Relaxed structures: MgSc2Ge2

Shear strain was applied to MgSc2Ge2 between [001] and [110]. The strain is the decrease of the right angle between them, in hundredths of a radian. Indices refer to the conventional cell of the ordered crystal (P4/mbm). Only the atoms relaxed in the strained cells.

MgSc2Ge2 (P4/mbm), relaxed in PBEsol (VASP):
{"group": "P4/mbm", "cell": {"a": 6.935, "c": 3.923}, "sites": [["Ge", "4h", 0.126, 0.374, 0.5], ["Mg", "2b", 0, 0, 0.5], ["Sc", "4g", 0.1757, 0.6757, 0]]}

MgSc2Ge2 (P4/mbm), +0.75% shear strain between [001] and [110], relaxed in r2SCAN (VASP):
{"group": "C2/m", "cell": {"a": 9.854, "b": 9.854, "c": 3.977, "beta": 90.43}, "sites": [["Ge", "4h", 0, 0.3745, 0.5], ["Ge", "4i", 0.1255, 0, 0.4996], ["Mg", "4f", 0.25, 0.25, 0.5], ["Sc", "4g", 0, 0.1768, 0], ["Sc", "4i", 0.1768, 0.5, 0]]}

MgSc2Ge2 (P4/mbm), +0.75% shear strain between [001] and [110], relaxed in PBEsol (VASP):
{"group": "C2/m", "cell": {"a": 9.808, "b": 9.808, "c": 3.923, "beta": 90.43}, "sites": [["Ge", "4h", 0, 0.374, 0.5], ["Ge", "4i", 0.126, 0, 0.4996], ["Mg", "4f", 0.25, 0.25, 0.5], ["Sc", "4g", 0, 0.1757, 0], ["Sc", "4i", 0.1757, 0.5, 0]]}

MgSc2Ge2 (P4/mbm), +1.5% shear strain between [001] and [110], relaxed in r2SCAN (VASP):
{"group": "C2/m", "cell": {"a": 9.854, "b": 9.854, "c": 3.977, "beta": 90.86}, "sites": [["Ge", "4h", 0, 0.1255, 0.5], ["Ge", "4i", 0.1254, 0.5, 0.4991], ["Mg", "4f", 0.25, 0.25, 0.5], ["Sc", "4g", 0, 0.3232, 0], ["Sc", "4i", 0.1768, 0, 0.9999]]}

MgSc2Ge2 (P4/mbm), +1.5% shear strain between [001] and [110], relaxed in PBEsol (VASP):
{"group": "C2/m", "cell": {"a": 9.808, "b": 9.808, "c": 3.923, "beta": 90.86}, "sites": [["Ge", "4h", 0, 0.126, 0.5], ["Ge", "4i", 0.1259, 0.5, 0.4993], ["Mg", "4f", 0.25, 0.25, 0.5], ["Sc", "4g", 0, 0.3243, 0], ["Sc", "4i", 0.1757, 0, 0]]}

MgSc2Ge2 (P4/mbm), +2.25% shear strain between [001] and [110], relaxed in r2SCAN (VASP):
{"group": "C2/m", "cell": {"a": 9.855, "b": 9.854, "c": 3.977, "beta": 91.29}, "sites": [["Ge", "4h", 0, 0.1255, 0.5], ["Ge", "4i", 0.1254, 0.5, 0.4987], ["Mg", "4f", 0.25, 0.25, 0.5], ["Sc", "4g", 0, 0.3232, 0], ["Sc", "4i", 0.1768, 0, 0.9999]]}

MgSc2Ge2 (P4/mbm), +2.25% shear strain between [001] and [110], relaxed in PBEsol (VASP):
{"group": "C2/m", "cell": {"a": 9.808, "b": 9.808, "c": 3.923, "beta": 91.29}, "sites": [["Ge", "4h", 0, 0.126, 0.5], ["Ge", "4i", 0.1259, 0.5, 0.4989], ["Mg", "4f", 0.25, 0.25, 0.5], ["Sc", "4g", 0, 0.3243, 0], ["Sc", "4i", 0.1757, 0, 0]]}
